Relaxed point defects in Nd4Cu2O7 (C2/m)

Each is one defect in a periodic cell, named by the atoms that it adds and removes. Nearby atoms may have rearranged, and its site needn't be the most stable one. Unless it was free, the lattice is the bulk crystal's, which may come from another functional.

One Cu vacancy (Cu11Nd24O42, charge +1), loosely relaxed in r2SCAN:
77
Lattice="-3.5521 5.6582 -7.9985 -3.5521 -5.6582 -7.9985 -12.7628 0 0.0039" pbc="T T T"
O -13.448 -0.024 -15.86
O -18.65 -0.291 -15.516
O -10.741 0.003 -15.067
Nd -15.748 -0.062 -14.602
O -7.948 -0.069 -13.577
Nd -12.404 0 -13.403
O -11.117 -1.898 -12.91
O -11.062 1.856 -12.901
O -17.332 -0.018 -12.817
Cu -8.623 -0.029 -11.901
Cu -14.936 -1.96 -11.749
Cu -14.993 1.959 -11.678
O -5.996 -1.897 -11.094
O -6.045 1.853 -11.143
O -12.375 -0.034 -11.026
Nd -11.152 -1.959 -10.514
Nd -4.743 -0.016 -10.514
Nd -11.083 1.878 -10.523
O -9.12 3.774 -10.465
O -9.294 0.014 -10.206
O -15.786 -1.929 -10.082
O -15.784 2.083 -9.937
Nd -7.678 -1.949 -9.39
Nd -7.637 1.918 -9.364
Nd -14.024 -0.039 -9.287
Nd -14.002 3.885 -9.238
Nd -14.131 -3.996 -9.144
O -6.345 -3.818 -8.995
O -6.453 -0.024 -8.979
O -12.785 1.875 -8.956
O -12.858 -1.968 -8.942
O -6.214 3.78 -8.944
O -9.993 -1.98 -8.108
Cu -9.929 -0.037 -8.085
Cu -9.938 -3.832 -7.997
Cu -3.587 -1.893 -7.994
O -3.582 -0.047 -8.039
O -9.959 1.9 -8.006
Cu -3.604 1.94 -8.031
Cu -9.92 3.769 -7.993
O -3.532 -3.699 -7.913
O -7.172 -1.938 -7.086
O -13.482 -0.029 -7.055
O -7.161 1.902 -7.059
O -13.365 -3.811 -6.982
O -13.376 3.67 -6.993
Nd -5.863 -3.829 -6.708
Nd -12.219 -1.919 -6.668
Nd -5.94 -0.033 -6.735
Nd -12.184 1.82 -6.658
Nd -5.945 3.825 -6.589
O -4.145 2.065 -6.097
O -4.272 -1.839 -5.949
O -10.588 -0.063 -5.726
Nd -15.216 -3.984 -5.641
Nd -15.207 -0.004 -5.553
O -10.693 3.707 -5.453
Nd -15.151 3.873 -5.502
O -10.699 -3.777 -5.356
Nd -8.837 -1.932 -5.424
Nd -8.857 1.86 -5.445
O -14.011 -1.931 -5.046
O -7.524 -0.032 -4.975
O -13.914 1.862 -4.948
Cu -4.847 1.926 -4.311
Cu -4.898 -1.905 -4.188
Cu -11.333 -0.075 -4.059
O -2.513 -0.013 -3.188
O -8.797 -1.88 -3.074
O -8.839 1.82 -3.093
Nd -13.946 -1.883 -2.755
Nd -7.468 -0.007 -2.626
Nd -13.9 1.832 -2.61
O -5.546 1.808 -2.613
O -12.107 -0.078 -2.425
Nd -4.068 -0.035 -1.387
O -9.015 -0.024 -0.934

One Cu vacancy (Cu11Nd24O42, atomic moments summing to 0.9 μB), loosely relaxed in r2SCAN:
77
Lattice="-3.5521 5.6582 -7.9985 -3.5521 -5.6582 -7.9985 -12.7628 0 0.0039" pbc="T T T"
O -13.454 0.017 -15.87
O -10.709 0.019 -15.055
Nd -15.76 -0.032 -14.628
O -7.901 -0.077 -13.621
Nd -12.387 0.005 -13.428
O -11.104 -1.894 -12.931
O -11.065 1.864 -12.895
O -17.362 -0.009 -12.838
Cu -14.903 -1.936 -12.006
Cu -8.585 -0.036 -11.949
Cu -14.998 1.956 -11.692
O -5.981 -1.906 -11.082
O -6.019 1.853 -11.115
O -12.379 -0.046 -11.046
Nd -17.42 -3.813 -10.571
Nd -11.134 -1.941 -10.536
Nd -4.711 -0.04 -10.504
Nd -11.073 1.848 -10.519
O -15.657 -1.932 -10.361
O -9.267 0.002 -10.264
O -9.205 3.766 -10.259
O -15.768 2.087 -9.951
Nd -7.674 -1.939 -9.385
Nd -14.049 -0.088 -9.304
Nd -7.629 1.899 -9.338
Nd -13.981 3.852 -9.306
Nd -14.148 -3.935 -9.173
O -6.359 -3.806 -8.995
O -6.439 -0.036 -8.975
O -12.802 1.854 -8.971
O -12.831 -1.972 -8.948
O -6.232 3.785 -8.935
O -9.996 -1.96 -8.116
O -3.591 -0.06 -8.056
Cu -9.935 -0.044 -8.077
Cu -9.941 -3.803 -8.009
Cu -3.571 -1.895 -7.998
O -9.967 1.866 -7.999
Cu -3.588 1.943 -8.024
Cu -9.936 3.772 -7.992
O -3.552 -3.707 -7.898
O -15.096 5.22 -7.529
O -7.182 -1.944 -7.082
O -13.502 -0.04 -7.057
O -13.416 -3.802 -6.994
O -7.132 1.887 -7.046
O -13.421 3.713 -7.023
Nd -5.805 -3.796 -6.718
Nd -12.232 -1.917 -6.664
Nd -5.903 -0.076 -6.723
Nd -12.217 1.825 -6.684
Nd -5.926 3.823 -6.6
O -4.139 2.062 -6.071
O -4.367 -1.825 -5.65
O -10.635 -0.057 -5.681
O -10.61 3.735 -5.667
Nd -15.231 -3.94 -5.602
Nd -2.472 -0.041 -5.544
Nd -8.853 1.856 -5.469
O -10.722 -3.772 -5.378
Nd -8.834 -1.933 -5.419
Nd -15.149 3.833 -5.449
O -14 -1.933 -5.016
O -7.532 -0.041 -4.965
O -13.927 1.85 -4.942
Cu -4.849 1.927 -4.296
Cu -5.004 -1.868 -3.962
Cu -11.363 -0.062 -4.015
O -2.497 -0.004 -3.161
O -8.779 -1.887 -3.066
O -8.824 1.841 -3.108
Nd -13.942 -1.881 -2.716
Nd -7.469 0.006 -2.609
O -5.558 1.825 -2.603
O -12.106 -0.072 -2.366
Nd -4.072 -0.023 -1.359
O -9.06 0.001 -0.951
